Relaxed structures: P63/mmc Co(0001) on P63/mmc V2AlC(0001)

4 cells of Co(0001) on 3 of V2AlC(0001), with [2-1-10] along [1-100]; the film is strained by +1.1% and +1.1% in the plane and −1.2% along its normal. The learned potential PET-MAD placed the film on the substrate, for up to three pairs of terminations. DFT then relaxed up to 6 Å on each side of the interface, with the rest of the substrate held and the rest of the film rigid, and the same atoms of each slab alone.

The interface (Al6C6Co24V12), relaxed in r2SCAN+rVV10:
48
Lattice="0 4.9878 0 -4.3196 -2.4939 0 0 0 36" pbc="T T F"
Al -4.318 -0.827 6.537
Al -1.438 -0.827 6.537
Al -2.878 1.667 6.537
V -2.879 -1.661 8.742
V -4.319 0.833 8.742
V -1.439 0.833 8.742
C -2.88 0.004 9.865
C 0 0.004 9.865
C -1.44 2.497 9.865
V -1.439 -0.829 10.997
V -2.879 1.665 10.997
V 0 1.665 10.997
Al -2.88 -1.663 13.146
Al -1.44 0.831 13.146
Al 0 3.325 13.146
V -1.449 -0.83 15.288
V -2.89 1.662 15.268
V -0.008 1.662 15.286
C -2.889 -0.017 16.404
C -0.027 0.01 16.404
C -1.436 2.502 16.395
V -4.293 0.858 17.524
V -1.501 0.863 17.523
V -2.889 3.269 17.524
Co -2.963 1.648 19.615
Co -0.896 2.851 19.639
Co -2.979 -0.747 19.652
Co -0.727 0.334 19.655
Co -3.666 -2.075 21.607
Co -1.543 -0.849 21.607
Co -3.735 0.424 21.601
Co -1.538 1.61 21.599
Co -0.815 0.404 23.65
Co -2.981 -0.831 23.651
Co -2.979 1.654 23.657
Co -0.828 2.899 23.651
Co -3.704 -2.09 25.607
Co -1.544 -0.843 25.607
Co -3.704 0.404 25.607
Co -1.544 1.651 25.607
Co -2.984 -0.843 27.583
Co -0.824 0.404 27.583
Co -2.984 1.651 27.583
Co -0.824 2.898 27.583
Co -3.704 -2.09 29.56
Co -1.544 -0.843 29.56
Co -3.704 0.404 29.56
Co -1.544 1.651 29.56

The strained slab of P63/mmc Co(0001) alone (Co24), relaxed in r2SCAN+rVV10:
24
Lattice="0 4.9878 0 -4.3196 -2.4939 0 0 0 23.04" pbc="T T F"
Co -2.997 -0.848 6.595
Co -0.837 0.399 6.595
Co -2.997 1.646 6.595
Co -0.837 2.893 6.595
Co -3.724 -2.107 8.503
Co -1.564 -0.86 8.503
Co -3.724 0.387 8.503
Co -1.564 1.634 8.503
Co -2.987 -0.831 10.552
Co -0.827 0.416 10.552
Co -2.987 1.663 10.553
Co -0.827 2.91 10.553
Co -3.713 -2.089 12.508
Co -1.553 -0.842 12.508
Co -3.713 0.405 12.508
Co -1.553 1.652 12.508
Co -2.993 -0.842 14.485
Co -0.834 0.405 14.485
Co -2.993 1.651 14.485
Co -0.834 2.899 14.485
Co -3.713 -2.089 16.462
Co -1.553 -0.842 16.462
Co -3.713 0.405 16.462
Co -1.553 1.652 16.462

The interface (Al6C6Co24V12), relaxed in r2SCAN+rVV10:
48
Lattice="0 4.9878 0 -4.3196 -2.4939 0 0 0 35.84" pbc="T T F"
V -2.881 1.661 6.509
V -0.001 1.661 6.509
V -1.441 4.155 6.509
C -2.879 -0.001 7.573
C -1.439 2.493 7.573
C 0 4.987 7.573
V -4.317 0.831 8.708
V -1.438 0.831 8.708
V -2.877 3.325 8.708
Al -1.44 -0.831 10.859
Al -2.88 1.663 10.859
Al 0 1.663 10.859
V -2.879 -1.659 12.996
V -4.316 0.836 12.997
V -1.436 0.836 12.996
C -4.312 -2.489 14.127
C -2.876 0.006 14.118
C -1.433 2.496 14.118
V -4.306 -0.82 15.241
V -2.862 1.666 15.24
V -1.438 4.156 15.221
Al -1.402 0.768 17.378
Al -2.841 3.338 17.383
Al -0.032 3.405 17.373
Co -1.65 -0.923 19.442
Co -3.924 -2.238 19.484
Co -3.806 0.177 19.547
Co -1.759 1.633 19.544
Co -0.248 3.998 21.439
Co -2.397 0.307 21.459
Co -0.291 1.522 21.464
Co -2.454 2.838 21.452
Co -3.864 -2.194 23.509
Co -1.694 -0.94 23.514
Co -3.857 0.297 23.505
Co -1.706 1.561 23.508
Co -2.423 0.3 25.463
Co -0.263 1.547 25.463
Co -2.423 2.794 25.463
Co -0.263 4.041 25.463
Co -3.863 -2.194 27.44
Co -1.703 -0.947 27.44
Co -3.863 0.3 27.44
Co -1.703 1.547 27.44
Co -2.423 0.3 29.416
Co -0.263 1.547 29.416
Co -2.423 2.794 29.416
Co -0.263 4.041 29.416
